Relaxed crystal structures

CeRuC2 (Cmcm), relaxed in r2SCAN:
{"group": "Cmcm", "cell": {"a": 4.292, "b": 9.418, "c": 5.291}, "sites": [["Ce", "4c", 0, 0.3257, 0.25], ["Ru", "4a", 0, 0, 0], ["C", "8g", 0.1621, 0.5909, 0.25]]}

MoCrC2 (P-6m2), relaxed in r2SCAN:
{"group": "P-6m2", "cell": {"a": 2.824, "c": 5.403}, "sites": [["Cr", "1a", 0, 0, 0], ["Mo", "1b", 0, 0, 0.5], ["C", "2h", "1/3", "2/3", 0.2334]]}
